Relaxed crystal structures

Cs2TaCl6 (Fm-3m), relaxed in PBE:
{"group": "Fm-3m", "cell": {"a": 10.644}, "sites": [["Cs", "8c", 0.25, 0.25, 0.25], ["Ta", "4a", 0, 0, 0], ["Cl", "24e", 0.2279, 0, 0]]}

CsMnCl4 (R-3), relaxed in PBE:
{"group": "R-3", "cell": {"a": 14.92, "c": 9.093}, "sites": [["Mn", "9e", 0.5, 0, 0], ["Cs", "9d", 0.5, 0, 0.5], ["Cl", "18f", 0.806, 0.9016, 0.1868], ["Cl", "18f", 0.0205, 0.2618, 0.4747]]}

Cs2Mn3Cl12 (P-4m2), relaxed in PBE:
{"group": "P-4m2", "cell": {"a": 6.923, "c": 11.379}, "sites": [["Mn", "1a", 0, 0, 0], ["Mn", "1b", 0.5, 0.5, 0], ["Mn", "1d", 0, 0, 0.5], ["Cs", "2g", 0, 0.5, 0.2621], ["Cl", "4h", 0.2493, 0.2493, 0], ["Cl", "4i", 0.2274, 0.2274, 0.5], ["Cl", "2e", 0, 0, 0.1972], ["Cl", "2f", 0.5, 0.5, 0.1951]]}

Cs2WCl6 (Fm-3m), relaxed in PBE:
{"group": "Fm-3m", "cell": {"a": 10.605}, "sites": [["Cs", "8c", 0.25, 0.25, 0.25], ["W", "4a", 0, 0, 0], ["Cl", "24e", 0.2262, 0, 0]]}
